Relaxed crystal structures

KAgCl3 (R-3c), relaxed in r2SCAN+rVV10:
{"group": "R-3c", "cell": {"a": 7.122, "c": 17.105}, "sites": [["K", "6a", 0, 0, 0.25], ["Ag", "6b", 0, 0, 0], ["Cl", "18e", 0.4529, 0, 0.25]]}

KAgCa2Cl6 (Pmc21), relaxed in r2SCAN+rVV10:
{"group": "Pmc2_1", "cell": {"a": 10.231, "b": 7.037, "c": 7.216}, "sites": [["K", "2a", 0, 0.7151, 0.05], ["Ag", "2b", 0.5, 0.7282, 0.9244], ["Ca", "4c", 0.2568, 0.2417, -0.029], ["Cl", "2a", 0, 0.8637, 0.4488], ["Cl", "2b", 0.5, 0.63, 0.5694], ["Cl", "4c", 0.1944, 0.4419, 0.2768], ["Cl", "4c", 0.3192, 0.0966, 0.6294]]}

KAgMg2Cl6 (Pmc21), relaxed in r2SCAN+rVV10:
{"group": "Pmc2_1", "cell": {"a": 9.683, "b": 6.64, "c": 6.858}, "sites": [["K", "2a", 0, 0.7228, 0.03], ["Ag", "2b", 0.5, 0.7538, 0.9021], ["Mg", "4c", 0.2567, 0.2488, 0.9598], ["Cl", "2a", 0, 0.8324, 0.4566], ["Cl", "2b", 0.5, 0.6407, 0.5056], ["Cl", "4c", 0.2118, 0.445, 0.262], ["Cl", "4c", 0.3098, 0.0663, 0.6453]]}

KAg2ScCl6 (P21), relaxed in r2SCAN+rVV10:
{"group": "P2_1", "cell": {"a": 6.717, "b": 7.07, "c": 9.955, "beta": 89.87}, "sites": [["K", "2a", 0.7131, 0.04, -0.0008], ["Ag", "2a", 0.7597, 0.8795, 0.5042], ["Ag", "2a", 0.2306, 0.9474, 0.7471], ["Sc", "2a", 0.2551, 0.9558, 0.2617], ["Cl", "2a", 0.3767, 0.0164, 0.4946], ["Cl", "2a", 0.152, 0.9465, 0.0205], ["Cl", "2a", 0.4263, 0.2568, 0.2062], ["Cl", "2a", 0.0949, 0.6446, 0.3178], ["Cl", "2a", 0.557, 0.7723, 0.207], ["Cl", "2a", 0.9363, 0.1159, 0.324]]}

KAgCa2Cl6 (Pmmn), relaxed in r2SCAN+rVV10:
{"group": "Pmmn", "origin": 2, "cell": {"a": 3.939, "b": 9.967, "c": 12.795}, "sites": [["K", "2a", 0.25, 0.25, 0.0016], ["Ag", "2b", 0.25, 0.75, 0.5041], ["Ca", "4e", 0.25, 0.5025, 0.7341], ["Cl", "2a", 0.25, 0.25, 0.6479], ["Cl", "2b", 0.25, 0.75, 0.8174], ["Cl", "4e", 0.25, 0.0747, 0.4003], ["Cl", "4e", 0.25, 0.5603, 0.1257]]}

KAgCa2Cl6 (Cmcm), relaxed in r2SCAN+rVV10:
{"group": "Cmcm", "cell": {"a": 4.027, "b": 26.481, "c": 9.951}, "sites": [["K", "4c", 0, 0.2499, 0.25], ["Ag", "4c", 0, 0.5125, 0.25], ["Ca", "8f", 0, 0.8779, 0.4952], ["Cl", "4c", 0, 0.0777, 0.25], ["Cl", "4c", 0, 0.8358, 0.25], ["Cl", "8f", 0, 0.4412, 0.0666], ["Cl", "8f", 0, 0.3114, 0.5619]]}

KAgPtCl6 (R3), relaxed in r2SCAN+rVV10:
{"group": "R3", "cell": {"a": 7.008, "c": 16.087}, "sites": [["K", "3a", 0, 0, 0.253], ["Ag", "3a", 0, 0, 0.4943], ["Pt", "3a", 0, 0, -0.0033], ["Cl", "9b", 0.2422, 0.3012, 0.0795], ["Cl", "9b", 0.7748, 0.6969, 0.9125]]}

KAgPtCl6 (R3), relaxed in r2SCAN+rVV10:
{"group": "R3", "cell": {"a": 6.725, "c": 16.27}, "sites": [["K", "3a", 0, 0, 0.255], ["Ag", "3a", 0, 0, 0.7146], ["Pt", "3a", 0, 0, 0.0017], ["Cl", "9b", 0.25, 0.3119, 0.0837], ["Cl", "9b", 0.7799, 0.6814, 0.9195]]}

KAgThCl6 (P-3), relaxed in r2SCAN+rVV10:
{"group": "P-3", "cell": {"a": 7.521, "c": 8.99}, "sites": [["Th", "2d", "1/3", "2/3", 0.1238], ["K", "2d", "1/3", "2/3", 0.6174], ["Ag", "2c", 0, 0, 0.2616], ["Cl", "6g", 0.3883, 0.3069, 0.1051], ["Cl", "6g", 0.3759, 0.2729, 0.6573]]}

KAgThCl6 (P-6), relaxed in r2SCAN+rVV10:
{"group": "P-6", "cell": {"a": 7.65, "c": 4.346}, "sites": [["K", "1a", 0, 0, 0], ["Ag", "1d", "1/3", "2/3", 0.5], ["Th", "1f", "2/3", "1/3", 0.5], ["Cl", "3j", 0.4314, 0.0719, 0], ["Cl", "3k", 0.0274, 0.7164, 0.5]]}

KAg2AcCl6 (P-1), relaxed in r2SCAN+rVV10:
{"group": "P-1", "cell": {"a": 7.464, "b": 7.981, "c": 9.46, "alpha": 89.93, "beta": 89.99, "gamma": 119.94}, "sites": [["Ac", "2i", 0.338, 0.6708, 0.1242], ["K", "2i", 0.3493, 0.6633, 0.6219], ["Ag", "2i", 0.0293, 0.9707, 0.1489], ["Ag", "2i", 0.891, 0.0597, 0.4059], ["Cl", "2i", 0.3731, 0.3042, 0.1134], ["Cl", "2i", 0.7191, 0.0753, 0.1041], ["Cl", "2i", 0.9059, 0.5978, 0.1167], ["Cl", "2i", 0.359, 0.2775, 0.6433], ["Cl", "2i", 0.72, 0.0861, 0.6529], ["Cl", "2i", 0.8911, 0.5957, 0.6343]]}
